Relaxed structures from a DFT study of the etch step *AlCl + *Cl → AlCl2(g) (the Al is an adatom, and takes Cl from the terrace) on RuAl(110) with 6.0 Cl per nm² on its terrace

They can include metastable forms and reference structures, such as a clean host or a free molecule. Learned potentials proposed many of the starting structures, and made any amorphous part.

A slab (Al33Cl7Ru32), relaxed in r2SCAN+rVV10 with the first 32 atoms held:
72
Lattice="11.9071 0 0 -5.9535 8.4196 0 0 0 22.5" pbc="T T F"
Al 1.488 0 6
Al 4.465 0 6
Al 7.442 0 6
Al 10.419 0 6
Ru 0 2.105 6
Ru 2.977 2.105 6
Ru 5.954 2.105 6
Ru 8.93 2.105 6
Al -1.488 4.21 6
Al 1.488 4.21 6
Al 4.465 4.21 6
Al 7.442 4.21 6
Ru -2.977 6.315 6
Ru 0 6.315 6
Ru 2.977 6.315 6
Ru 5.954 6.315 6
Ru 0 0 8.105
Ru 2.977 0 8.105
Ru 5.954 0 8.105
Ru 8.93 0 8.105
Al -1.488 2.105 8.105
Al 1.488 2.105 8.105
Al 4.465 2.105 8.105
Al 7.442 2.105 8.105
Ru -2.977 4.21 8.105
Ru 0 4.21 8.105
Ru 2.977 4.21 8.105
Ru 5.954 4.21 8.105
Al -4.465 6.315 8.105
Al -1.488 6.315 8.105
Al 1.488 6.315 8.105
Al 4.465 6.315 8.105
Ru 0.002 2.105 10.208
Ru 2.982 2.111 10.208
Ru 5.951 2.093 10.191
Ru 8.928 2.099 10.199
Al -1.487 4.215 10.228
Al 1.469 4.223 10.183
Al 4.465 4.217 10.229
Al 7.457 4.2 10.172
Ru -2.986 6.31 10.193
Ru -0.004 6.319 10.188
Ru 2.978 6.304 10.196
Ru 5.965 6.302 10.195
Al -4.469 8.417 10.23
Al -1.518 8.411 10.185
Al 1.504 8.401 10.206
Al 4.486 8.403 10.2
Al 7.465 1.914 12.237
Al 1.476 2.031 12.213
Al -1.47 2.187 12.207
Al 4.441 2.251 12.219
Al 4.497 6.239 12.19
Al -4.463 6.317 12.193
Al -1.508 6.331 12.155
Al 1.471 6.467 12.238
Ru 5.838 0.011 12.266
Ru 3.094 8.375 12.297
Ru 3.021 0.014 12.437
Ru 6.077 4.203 12.394
Ru 8.871 4.206 12.397
Ru 0.04 4.266 12.419
Ru 2.856 4.284 12.411
Ru 5.927 8.399 12.449
Cl -1.545 5.132 14.141
Cl 4.542 0.958 14.203
Cl 10.356 0.965 14.197
Cl 7.471 3.182 14.191
Cl 1.46 3.252 14.212
Al 4.484 4.401 14.195
Cl -4.419 7.521 14.196
Cl 4.508 4.426 16.279

A slab (Al33Cl7Ru32), relaxed in r2SCAN+rVV10 with the first 32 atoms held:
72
Lattice="11.9071 0 0 -5.9535 8.4196 0 0 0 22.5" pbc="T T F"
Al 1.488 0 6
Al 4.465 0 6
Al 7.442 0 6
Al 10.419 0 6
Ru 0 2.105 6
Ru 2.977 2.105 6
Ru 5.954 2.105 6
Ru 8.93 2.105 6
Al -1.488 4.21 6
Al 1.488 4.21 6
Al 4.465 4.21 6
Al 7.442 4.21 6
Ru -2.977 6.315 6
Ru 0 6.315 6
Ru 2.977 6.315 6
Ru 5.954 6.315 6
Ru 0 0 8.105
Ru 2.977 0 8.105
Ru 5.954 0 8.105
Ru 8.93 0 8.105
Al -1.488 2.105 8.105
Al 1.488 2.105 8.105
Al 4.465 2.105 8.105
Al 7.442 2.105 8.105
Ru -2.977 4.21 8.105
Ru 0 4.21 8.105
Ru 2.977 4.21 8.105
Ru 5.954 4.21 8.105
Al -4.465 6.315 8.105
Al -1.488 6.315 8.105
Al 1.488 6.315 8.105
Al 4.465 6.315 8.105
Al 1.48 0.005 10.23
Ru -0.008 2.111 10.221
Ru 2.985 2.103 10.212
Ru 5.952 2.09 10.217
Ru 8.932 2.103 10.195
Al -1.473 4.223 10.209
Al 1.472 4.22 10.197
Al 4.47 4.215 10.231
Al 7.431 4.203 10.157
Ru -3 6.317 10.16
Ru -0.001 6.323 10.213
Ru 2.996 6.316 10.171
Ru 5.957 6.313 10.192
Al -1.497 8.408 10.23
Al 1.482 8.411 10.22
Al 4.494 8.416 10.184
Al 1.482 2.041 12.199
Al 4.462 2.225 12.22
Ru 8.809 4.217 12.244
Al -1.596 6.216 12.174
Al 4.49 6.246 12.202
Al -4.478 6.343 12.198
Al 1.58 6.453 12.2
Al 7.43 1.908 12.26
Al -1.47 2.287 12.26
Ru 3.122 8.413 12.267
Ru 6.065 4.228 12.4
Ru 0.069 4.294 12.357
Ru 2.904 4.276 12.399
Ru -2.976 8.398 12.436
Ru -0.097 8.361 12.364
Ru 5.908 8.41 12.462
Cl -0.055 6.305 14.062
Cl 4.491 0.99 14.192
Cl 10.337 0.984 14.2
Cl 1.438 3.261 14.179
Cl 7.548 3.286 14.193
Al 4.497 4.398 14.217
Cl -4.482 7.577 14.232
Cl 4.482 4.393 16.303

A slab (Al33Cl7Ru32), relaxed in r2SCAN+rVV10 with the first 32 atoms held:
72
Lattice="11.9071 0 0 -5.9535 8.4196 0 0 0 22.5" pbc="T T F"
Al 1.488 0 6
Al 4.465 0 6
Al 7.442 0 6
Al 10.419 0 6
Ru 0 2.105 6
Ru 2.977 2.105 6
Ru 5.954 2.105 6
Ru 8.93 2.105 6
Al -1.488 4.21 6
Al 1.488 4.21 6
Al 4.465 4.21 6
Al 7.442 4.21 6
Ru -2.977 6.315 6
Ru 0 6.315 6
Ru 2.977 6.315 6
Ru 5.954 6.315 6
Ru 0 0 8.105
Ru 2.977 0 8.105
Ru 5.954 0 8.105
Ru 8.93 0 8.105
Al -1.488 2.105 8.105
Al 1.488 2.105 8.105
Al 4.465 2.105 8.105
Al 7.442 2.105 8.105
Ru -2.977 4.21 8.105
Ru 0 4.21 8.105
Ru 2.977 4.21 8.105
Ru 5.954 4.21 8.105
Al -4.465 6.315 8.105
Al -1.488 6.315 8.105
Al 1.488 6.315 8.105
Al 4.465 6.315 8.105
Al 7.459 4.208 10.091
Al 1.492 0.007 10.243
Al 4.457 0.007 10.207
Al 10.419 0.003 10.197
Ru -0.007 2.1 10.203
Ru 2.979 2.107 10.211
Ru 5.955 2.089 10.19
Ru 8.926 2.094 10.196
Al -1.485 4.204 10.219
Al 1.474 4.203 10.179
Al 4.462 4.2 10.215
Ru -2.979 6.319 10.202
Ru -0.002 6.315 10.205
Ru 2.985 6.314 10.205
Ru 5.946 6.326 10.193
Al 1.486 8.417 10.236
Al 1.478 2.091 12.186
Al 7.435 2.073 12.187
Al 10.411 2.082 12.189
Al 4.478 2.178 12.212
Al -1.503 6.226 12.2
Al 4.486 6.182 12.207
Al -4.46 6.386 12.241
Al 1.476 6.392 12.203
Ru 6.137 4.224 12.275
Ru 8.804 4.225 12.32
Ru 5.885 0.007 12.426
Ru 0.032 4.187 12.415
Ru 2.884 4.184 12.4
Ru 3.04 8.4 12.419
Ru 5.885 8.407 12.44
Ru 3.038 0.01 12.458
Cl -1.64 3.431 14.122
Al 4.653 4.148 14.146
Cl 1.449 0.868 14.173
Cl 7.468 0.865 14.153
Cl 1.482 5.154 14.208
Cl -1.462 7.352 14.223
Cl 4.433 7.372 14.238
Cl 4.558 3.993 16.229

A slab (Al33Cl7Ru32, net moment 2.5 μB), relaxed in r2SCAN+rVV10 with the first 32 atoms held:
72
Lattice="11.9071 0 0 -5.9535 8.4196 0 0 0 22.5" pbc="T T F"
Al 1.488 0 6
Al 4.465 0 6
Al 7.442 0 6
Al 10.419 0 6
Ru 0 2.105 6
Ru 2.977 2.105 6
Ru 5.954 2.105 6
Ru 8.93 2.105 6
Al -1.488 4.21 6
Al 1.488 4.21 6
Al 4.465 4.21 6
Al 7.442 4.21 6
Ru -2.977 6.315 6
Ru 0 6.315 6
Ru 2.977 6.315 6
Ru 5.954 6.315 6
Ru 0 0 8.105
Ru 2.977 0 8.105
Ru 5.954 0 8.105
Ru 8.93 0 8.105
Al -1.488 2.105 8.105
Al 1.488 2.105 8.105
Al 4.465 2.105 8.105
Al 7.442 2.105 8.105
Ru -2.977 4.21 8.105
Ru 0 4.21 8.105
Ru 2.977 4.21 8.105
Ru 5.954 4.21 8.105
Al -4.465 6.315 8.105
Al -1.488 6.315 8.105
Al 1.488 6.315 8.105
Al 4.465 6.315 8.105
Ru 0.001 2.105 10.209
Ru 2.983 2.111 10.208
Ru 5.951 2.093 10.193
Ru 8.927 2.099 10.2
Al -1.487 4.215 10.229
Al 1.468 4.224 10.184
Al 4.466 4.217 10.229
Al 7.457 4.201 10.171
Ru -2.985 6.311 10.194
Ru -0.004 6.319 10.189
Ru 2.978 6.304 10.197
Ru 5.965 6.303 10.196
Al -4.468 8.416 10.231
Al -1.518 8.411 10.183
Al 1.504 8.4 10.205
Al 4.485 8.403 10.199
Al 7.465 1.915 12.237
Al 1.477 2.031 12.211
Al -1.471 2.187 12.208
Al 4.441 2.251 12.22
Al 4.496 6.239 12.19
Al -4.462 6.318 12.192
Al -1.507 6.329 12.155
Al 1.472 6.467 12.239
Ru 5.839 0.011 12.268
Ru 3.093 8.375 12.3
Ru 3.023 0.014 12.436
Ru 6.077 4.204 12.394
Ru 8.87 4.207 12.398
Ru 0.041 4.266 12.42
Ru 2.856 4.283 12.411
Ru 5.923 8.399 12.447
Cl -1.546 5.132 14.141
Cl 4.543 0.961 14.206
Cl 10.355 0.968 14.198
Cl 1.46 3.248 14.212
Cl 7.471 3.181 14.192
Al 4.484 4.401 14.195
Cl -4.418 7.522 14.195
Cl 4.507 4.429 16.279

A slab (Al32Cl5Ru32, net moment 2.6 μB), relaxed in r2SCAN+rVV10 with the first 32 atoms held:
69
Lattice="11.9071 0 0 -5.9535 8.4196 0 0 0 22.5" pbc="T T F"
Al 1.488 0 6
Al 4.465 0 6
Al 7.442 0 6
Al 10.419 0 6
Ru 0 2.105 6
Ru 2.977 2.105 6
Ru 5.954 2.105 6
Ru 8.93 2.105 6
Al -1.488 4.21 6
Al 1.488 4.21 6
Al 4.465 4.21 6
Al 7.442 4.21 6
Ru -2.977 6.315 6
Ru 0 6.315 6
Ru 2.977 6.315 6
Ru 5.954 6.315 6
Ru 0 0 8.105
Ru 2.977 0 8.105
Ru 5.954 0 8.105
Ru 8.93 0 8.105
Al -1.488 2.105 8.105
Al 1.488 2.105 8.105
Al 4.465 2.105 8.105
Al 7.442 2.105 8.105
Ru -2.977 4.21 8.105
Ru 0 4.21 8.105
Ru 2.977 4.21 8.105
Ru 5.954 4.21 8.105
Al -4.465 6.315 8.105
Al -1.488 6.315 8.105
Al 1.488 6.315 8.105
Al 4.465 6.315 8.105
Al 1.487 0.012 10.222
Al 4.446 0.003 10.211
Ru -0.005 2.103 10.201
Ru 2.984 2.106 10.202
Ru 5.953 2.095 10.191
Ru 8.922 2.092 10.201
Al -1.502 4.202 10.214
Al 1.477 4.208 10.174
Al 4.471 4.212 10.18
Al 7.458 4.207 10.206
Ru -2.974 6.318 10.207
Ru -0.004 6.315 10.189
Ru 2.978 6.312 10.191
Ru 5.961 6.314 10.197
Al 1.493 8.401 10.165
Al 4.487 8.408 10.218
Al 7.465 1.985 12.229
Al -1.487 2.13 12.213
Al 1.473 2.165 12.244
Al 4.446 2.221 12.245
Al 4.506 6.246 12.245
Al 7.452 6.29 12.202
Al -1.512 6.353 12.209
Ru -0.017 4.214 12.33
Ru 6 4.208 12.301
Ru 2.94 4.256 12.265
Al 1.467 6.33 12.267
Ru 2.985 8.33 12.314
Ru -0.006 8.391 12.302
Ru 2.979 0.052 12.449
Ru 8.916 4.196 12.433
Ru 0.017 0.016 12.46
Cl 10.275 0.822 14.186
Cl 4.617 0.853 14.18
Cl 7.357 3.286 14.175
Cl -1.455 5.074 14.202
Cl -4.414 7.471 14.217

A slab (Al32Cl5Ru32, net moment 0.1 μB), relaxed in r2SCAN+rVV10 with the first 32 atoms held:
69
Lattice="11.9071 0 0 -5.9535 8.4196 0 0 0 22.5" pbc="T T F"
Al 1.488 0 6
Al 4.465 0 6
Al 7.442 0 6
Al 10.419 0 6
Ru 0 2.105 6
Ru 2.977 2.105 6
Ru 5.954 2.105 6
Ru 8.93 2.105 6
Al -1.488 4.21 6
Al 1.488 4.21 6
Al 4.465 4.21 6
Al 7.442 4.21 6
Ru -2.977 6.315 6
Ru 0 6.315 6
Ru 2.977 6.315 6
Ru 5.954 6.315 6
Ru 0 0 8.105
Ru 2.977 0 8.105
Ru 5.954 0 8.105
Ru 8.93 0 8.105
Al -1.488 2.105 8.105
Al 1.488 2.105 8.105
Al 4.465 2.105 8.105
Al 7.442 2.105 8.105
Ru -2.977 4.21 8.105
Ru 0 4.21 8.105
Ru 2.977 4.21 8.105
Ru 5.954 4.21 8.105
Al -4.465 6.315 8.105
Al -1.488 6.315 8.105
Al 1.488 6.315 8.105
Al 4.465 6.315 8.105
Al 1.477 0.008 10.214
Al 4.473 0.003 10.182
Al 7.431 0.002 10.173
Al 10.428 0.008 10.219
Ru 0 2.105 10.214
Ru 2.997 2.106 10.164
Ru 5.954 2.105 10.192
Ru 8.911 2.104 10.163
Al -1.477 4.201 10.214
Al 1.48 4.202 10.218
Al 4.476 4.207 10.173
Al 7.434 4.206 10.182
Ru -2.977 6.315 10.211
Ru 0.002 6.309 10.234
Ru 2.977 6.315 10.215
Ru 5.952 6.32 10.234
Al 4.47 2.008 12.236
Al 10.327 1.999 12.182
Al 1.58 2.211 12.182
Al 7.437 2.202 12.236
Ru 2.952 0.043 12.307
Ru 8.795 0.038 12.283
Ru 6.016 0.051 12.334
Ru 3.112 4.172 12.284
Ru 5.89 4.159 12.334
Ru 8.956 4.167 12.307
Al 1.488 6.125 12.283
Al 7.432 6.193 12.251
Al -1.478 6.436 12.251
Al 4.466 6.504 12.283
Ru 0.082 0.066 12.386
Ru -0.081 4.143 12.386
Cl 0.001 2.105 14.063
Cl -1.56 5.137 14.17
Cl 4.476 5.131 14.191
Cl -4.393 7.491 14.17
Cl 1.477 7.499 14.191

A slab (Al32Cl5Ru32, net moment 0.6 μB), relaxed in r2SCAN+rVV10 with the first 32 atoms held:
69
Lattice="11.9071 0 0 -5.9535 8.4196 0 0 0 22.5" pbc="T T F"
Al 1.488 0 6
Al 4.465 0 6
Al 7.442 0 6
Al 10.419 0 6
Ru 0 2.105 6
Ru 2.977 2.105 6
Ru 5.954 2.105 6
Ru 8.93 2.105 6
Al -1.488 4.21 6
Al 1.488 4.21 6
Al 4.465 4.21 6
Al 7.442 4.21 6
Ru -2.977 6.315 6
Ru 0 6.315 6
Ru 2.977 6.315 6
Ru 5.954 6.315 6
Ru 0 0 8.105
Ru 2.977 0 8.105
Ru 5.954 0 8.105
Ru 8.93 0 8.105
Al -1.488 2.105 8.105
Al 1.488 2.105 8.105
Al 4.465 2.105 8.105
Al 7.442 2.105 8.105
Ru -2.977 4.21 8.105
Ru 0 4.21 8.105
Ru 2.977 4.21 8.105
Ru 5.954 4.21 8.105
Al -4.465 6.315 8.105
Al -1.488 6.315 8.105
Al 1.488 6.315 8.105
Al 4.465 6.315 8.105
Al 4.469 0.017 10.167
Al 7.464 0.011 10.22
Ru 0.003 2.101 10.206
Ru 2.973 2.104 10.189
Ru 5.955 2.107 10.191
Ru 8.938 2.106 10.197
Al -1.472 4.212 10.207
Al 1.475 4.218 10.213
Al 4.454 4.212 10.175
Al 7.448 4.207 10.179
Ru -2.978 6.323 10.192
Ru -0.008 6.327 10.2
Ru 2.972 6.316 10.202
Ru 5.96 6.313 10.202
Al -4.485 8.417 10.213
Al 4.464 8.407 10.221
Al -1.478 2.134 12.203
Al 1.464 2.065 12.209
Al 7.483 2.171 12.244
Al 7.422 6.202 12.243
Al 1.489 6.294 12.212
Al 4.449 6.253 12.246
Al -1.466 6.433 12.227
Ru 2.974 0.03 12.302
Ru 5.958 0.092 12.314
Al 4.442 2.093 12.266
Ru -2.935 4.211 12.302
Ru 2.956 4.207 12.328
Ru 5.921 4.162 12.266
Ru -0.011 4.226 12.432
Ru 5.951 8.367 12.449
Ru 2.998 8.404 12.462
Cl 10.47 0.949 14.217
Cl 1.522 3.339 14.204
Cl -1.572 5.137 14.173
Cl -4.323 7.577 14.173
Cl 1.354 7.612 14.183

A slab (Al32Cl5Ru32, net moment 0.7 μB), relaxed in r2SCAN+rVV10 with the first 32 atoms held:
69
Lattice="11.9071 0 0 -5.9535 8.4196 0 0 0 22.5" pbc="T T F"
Al 1.488 0 6
Al 4.465 0 6
Al 7.442 0 6
Al 10.419 0 6
Ru 0 2.105 6
Ru 2.977 2.105 6
Ru 5.954 2.105 6
Ru 8.93 2.105 6
Al -1.488 4.21 6
Al 1.488 4.21 6
Al 4.465 4.21 6
Al 7.442 4.21 6
Ru -2.977 6.315 6
Ru 0 6.315 6
Ru 2.977 6.315 6
Ru 5.954 6.315 6
Ru 0 0 8.105
Ru 2.977 0 8.105
Ru 5.954 0 8.105
Ru 8.93 0 8.105
Al -1.488 2.105 8.105
Al 1.488 2.105 8.105
Al 4.465 2.105 8.105
Al 7.442 2.105 8.105
Ru -2.977 4.21 8.105
Ru 0 4.21 8.105
Ru 2.977 4.21 8.105
Ru 5.954 4.21 8.105
Al -4.465 6.315 8.105
Al -1.488 6.315 8.105
Al 1.488 6.315 8.105
Al 4.465 6.315 8.105
Al 4.482 0.001 10.217
Al 7.433 0.006 10.221
Ru 0.012 2.095 10.204
Ru 2.948 2.094 10.171
Ru 5.954 2.106 10.223
Ru 8.955 2.104 10.168
Al -1.486 4.201 10.174
Al 1.48 4.2 10.171
Al 4.478 4.194 10.207
Al 7.44 4.207 10.214
Ru -2.964 6.318 10.208
Ru -0.003 6.317 10.232
Ru 2.974 6.308 10.205
Ru 5.941 6.304 10.223
Al -4.477 8.392 10.165
Al 4.467 8.413 10.183
Al 4.379 2.022 12.188
Al 10.419 2.016 12.246
Al 7.541 2.205 12.192
Al 1.479 6.207 12.239
Al 7.443 6.185 12.241
Ru 8.917 0.042 12.313
Al 1.486 2.212 12.307
Ru -2.852 4.19 12.314
Ru -0.058 4.166 12.306
Ru 2.999 4.176 12.289
Al 4.482 6.432 12.262
Al -1.5 6.494 12.302
Ru -5.869 8.411 12.338
Ru -3.108 8.412 12.278
Ru 6.02 0.067 12.4
Ru 5.887 4.165 12.405
Cl 5.951 2.109 14.074
Cl -1.379 5.077 14.217
Cl 4.328 5.093 14.182
Cl 1.559 7.502 14.159
Cl 1.493 0.73 14.287

A slab (Al32Cl5Ru32, net moment 0.8 μB), relaxed in r2SCAN+rVV10 with the first 32 atoms held:
69
Lattice="11.9071 0 0 -5.9535 8.4196 0 0 0 22.5" pbc="T T F"
Al 1.488 0 6
Al 4.465 0 6
Al 7.442 0 6
Al 10.419 0 6
Ru 0 2.105 6
Ru 2.977 2.105 6
Ru 5.954 2.105 6
Ru 8.93 2.105 6
Al -1.488 4.21 6
Al 1.488 4.21 6
Al 4.465 4.21 6
Al 7.442 4.21 6
Ru -2.977 6.315 6
Ru 0 6.315 6
Ru 2.977 6.315 6
Ru 5.954 6.315 6
Ru 0 0 8.105
Ru 2.977 0 8.105
Ru 5.954 0 8.105
Ru 8.93 0 8.105
Al -1.488 2.105 8.105
Al 1.488 2.105 8.105
Al 4.465 2.105 8.105
Al 7.442 2.105 8.105
Ru -2.977 4.21 8.105
Ru 0 4.21 8.105
Ru 2.977 4.21 8.105
Ru 5.954 4.21 8.105
Al -4.465 6.315 8.105
Al -1.488 6.315 8.105
Al 1.488 6.315 8.105
Al 4.465 6.315 8.105
Al 1.484 0.02 10.21
Al 4.48 0 10.193
Al 10.421 0.015 10.223
Ru -0.001 2.117 10.216
Ru 2.992 2.115 10.15
Ru 5.958 2.109 10.188
Ru 8.91 2.105 10.165
Al -1.499 4.211 10.209
Al 1.488 4.221 10.181
Al 4.486 4.215 10.232
Al 7.427 4.212 10.206
Ru -2.979 6.322 10.204
Ru -0.004 6.309 10.213
Ru 2.981 6.314 10.194
Ru 5.964 6.324 10.236
Al 1.483 8.413 10.181
Al 1.602 2.042 12.201
Al 7.424 2.037 12.238
Al 4.5 2.101 12.184
Al 10.293 2.178 12.198
Al 4.468 6.27 12.202
Ru 3.079 0.041 12.29
Ru 8.91 0.009 12.34
Ru 0.062 4.148 12.303
Ru 2.997 4.172 12.347
Ru 8.816 4.177 12.3
Al -1.48 6.152 12.255
Al 1.499 6.261 12.251
Al -4.467 6.495 12.263
Ru -0.057 0.084 12.378
Ru 0.006 8.413 12.356
Ru 5.957 4.151 12.537
Cl 0.016 2.219 14.053
Cl 7.57 5.165 14.19
Cl -1.521 7.545 14.185
Cl 4.461 7.528 14.168
Cl 4.309 4.025 14.34

A slab (Al32Cl5Ru32, net moment 1 μB), relaxed in r2SCAN+rVV10 with the first 32 atoms held:
69
Lattice="11.9071 0 0 -5.9535 8.4196 0 0 0 22.5" pbc="T T F"
Al 1.488 0 6
Al 4.465 0 6
Al 7.442 0 6
Al 10.419 0 6
Ru 0 2.105 6
Ru 2.977 2.105 6
Ru 5.954 2.105 6
Ru 8.93 2.105 6
Al -1.488 4.21 6
Al 1.488 4.21 6
Al 4.465 4.21 6
Al 7.442 4.21 6
Ru -2.977 6.315 6
Ru 0 6.315 6
Ru 2.977 6.315 6
Ru 5.954 6.315 6
Ru 0 0 8.105
Ru 2.977 0 8.105
Ru 5.954 0 8.105
Ru 8.93 0 8.105
Al -1.488 2.105 8.105
Al 1.488 2.105 8.105
Al 4.465 2.105 8.105
Al 7.442 2.105 8.105
Ru -2.977 4.21 8.105
Ru 0 4.21 8.105
Ru 2.977 4.21 8.105
Ru 5.954 4.21 8.105
Al -4.465 6.315 8.105
Al -1.488 6.315 8.105
Al 1.488 6.315 8.105
Al 4.465 6.315 8.105
Al 7.438 0.011 10.193
Ru 0.022 2.105 10.167
Ru 2.977 2.105 10.209
Ru 5.931 2.105 10.167
Ru 8.93 2.106 10.211
Al -1.483 4.199 10.193
Al 1.512 4.219 10.215
Al 4.444 4.235 10.215
Al 7.425 4.211 10.203
Ru -2.964 6.293 10.205
Ru 0 6.315 10.187
Ru 2.963 6.336 10.205
Ru 5.954 6.315 10.192
Al -4.444 8.395 10.216
Al -1.513 8.411 10.214
Al 4.481 8.419 10.203
Al -1.352 2.105 12.222
Al 1.522 2.137 12.218
Al 4.431 2.073 12.218
Al 7.305 2.104 12.222
Al -1.513 6.18 12.237
Al 7.449 6.206 12.231
Al 1.512 6.449 12.236
Al 4.458 6.423 12.23
Ru 5.902 0.012 12.295
Ru 8.936 0.085 12.299
Ru 8.926 4.124 12.298
Ru 0.05 4.197 12.296
Ru 5.873 4.247 12.319
Ru -5.874 8.382 12.318
Ru 2.973 4.271 12.463
Ru -2.971 8.358 12.464
Cl 8.932 2.103 14.072
Cl 1.467 0.884 14.216
Cl 4.487 3.324 14.216
Cl 1.345 5.097 14.192
Cl -1.344 7.534 14.193

A slab (Al33Cl7Ru32, net moment 1.8 μB), relaxed in r2SCAN+rVV10 with the first 32 atoms held:
72
Lattice="11.9071 0 0 -5.9535 8.4196 0 0 0 22.5" pbc="T T F"
Al 1.488 0 6
Al 4.465 0 6
Al 7.442 0 6
Al 10.419 0 6
Ru 0 2.105 6
Ru 2.977 2.105 6
Ru 5.954 2.105 6
Ru 8.93 2.105 6
Al -1.488 4.21 6
Al 1.488 4.21 6
Al 4.465 4.21 6
Al 7.442 4.21 6
Ru -2.977 6.315 6
Ru 0 6.315 6
Ru 2.977 6.315 6
Ru 5.954 6.315 6
Ru 0 0 8.105
Ru 2.977 0 8.105
Ru 5.954 0 8.105
Ru 8.93 0 8.105
Al -1.488 2.105 8.105
Al 1.488 2.105 8.105
Al 4.465 2.105 8.105
Al 7.442 2.105 8.105
Ru -2.977 4.21 8.105
Ru 0 4.21 8.105
Ru 2.977 4.21 8.105
Ru 5.954 4.21 8.105
Al -4.465 6.315 8.105
Al -1.488 6.315 8.105
Al 1.488 6.315 8.105
Al 4.465 6.315 8.105
Al 1.502 0.019 10.219
Al 4.466 0.002 10.202
Ru -0.007 2.107 10.176
Ru 2.994 2.12 10.198
Ru 5.947 2.106 10.202
Ru 8.919 2.09 10.19
Al -1.519 4.201 10.212
Al 1.488 4.209 10.2
Al 4.472 4.233 10.24
Al 7.467 4.213 10.194
Ru -2.976 6.327 10.213
Ru -0.002 6.313 10.193
Ru 2.974 6.314 10.189
Ru 5.969 6.315 10.198
Al 1.471 8.412 10.212
Al 4.473 8.417 10.169
Al 7.455 2.035 12.2
Al 10.387 2.045 12.233
Al 1.467 2.153 12.202
Al 4.478 2.241 12.22
Al 1.446 6.234 12.218
Al -4.442 6.322 12.235
Al 4.496 6.319 12.205
Al -1.509 6.36 12.215
Ru -0.002 0.061 12.324
Ru -0.077 4.153 12.261
Ru 2.983 8.394 12.316
Ru 3.015 0.056 12.434
Ru 2.918 4.242 12.401
Ru 6.037 4.248 12.41
Ru -0.021 8.417 12.424
Ru 8.904 4.193 12.455
Cl 4.52 0.987 14.202
Cl 7.413 3.262 14.22
Cl -1.405 5.071 14.172
Cl 1.527 7.571 14.171
Cl -4.494 7.668 14.173
Al 4.552 4.598 14.339
Cl 2.535 3.856 14.86
Cl 5.288 5.46 16.112

A slab (Al33Cl7Ru32, net moment 2.6 μB), relaxed in r2SCAN+rVV10 with the first 32 atoms held:
72
Lattice="11.9071 0 0 -5.9535 8.4196 0 0 0 22.5" pbc="T T F"
Al 1.488 0 6
Al 4.465 0 6
Al 7.442 0 6
Al 10.419 0 6
Ru 0 2.105 6
Ru 2.977 2.105 6
Ru 5.954 2.105 6
Ru 8.93 2.105 6
Al -1.488 4.21 6
Al 1.488 4.21 6
Al 4.465 4.21 6
Al 7.442 4.21 6
Ru -2.977 6.315 6
Ru 0 6.315 6
Ru 2.977 6.315 6
Ru 5.954 6.315 6
Ru 0 0 8.105
Ru 2.977 0 8.105
Ru 5.954 0 8.105
Ru 8.93 0 8.105
Al -1.488 2.105 8.105
Al 1.488 2.105 8.105
Al 4.465 2.105 8.105
Al 7.442 2.105 8.105
Ru -2.977 4.21 8.105
Ru 0 4.21 8.105
Ru 2.977 4.21 8.105
Ru 5.954 4.21 8.105
Al -4.465 6.315 8.105
Al -1.488 6.315 8.105
Al 1.488 6.315 8.105
Al 4.465 6.315 8.105
Al 4.512 4.214 10.116
Al 7.448 0.002 10.225
Al 10.429 0.022 10.238
Ru 0.027 2.114 10.176
Ru 2.973 2.097 10.192
Ru 5.924 2.085 10.169
Ru 8.926 2.106 10.214
Al -1.499 4.208 10.23
Al 1.454 4.233 10.165
Al 7.438 4.195 10.223
Ru -2.979 6.304 10.221
Ru 0.001 6.314 10.203
Ru 2.989 6.344 10.209
Ru 5.95 6.33 10.214
Al -4.46 8.418 10.22
Al -1.517 8.411 10.206
Al 7.324 1.993 12.201
Al -1.409 2.172 12.178
Al 1.515 2.182 12.217
Ru 2.995 4.214 12.18
Al 4.469 6.243 12.248
Al -4.469 6.372 12.206
Al 4.447 2.137 12.268
Ru 5.919 4.156 12.328
Al -1.533 6.187 12.251
Al 1.528 6.38 12.251
Ru -0.112 8.401 12.286
Ru 0.037 0.053 12.427
Ru 8.991 0.058 12.371
Ru 8.847 4.139 12.373
Ru 0.022 4.236 12.385
Ru 2.979 0.014 12.474
Cl 8.949 2.12 14.065
Cl 7.341 5.098 14.145
Cl 1.496 0.919 14.245
Cl -1.463 7.509 14.21
Cl 4.494 7.483 14.173
Al 2.097 4.164 14.367
Cl -0.072 4.2 14.864
Cl 3.103 4.195 16.216
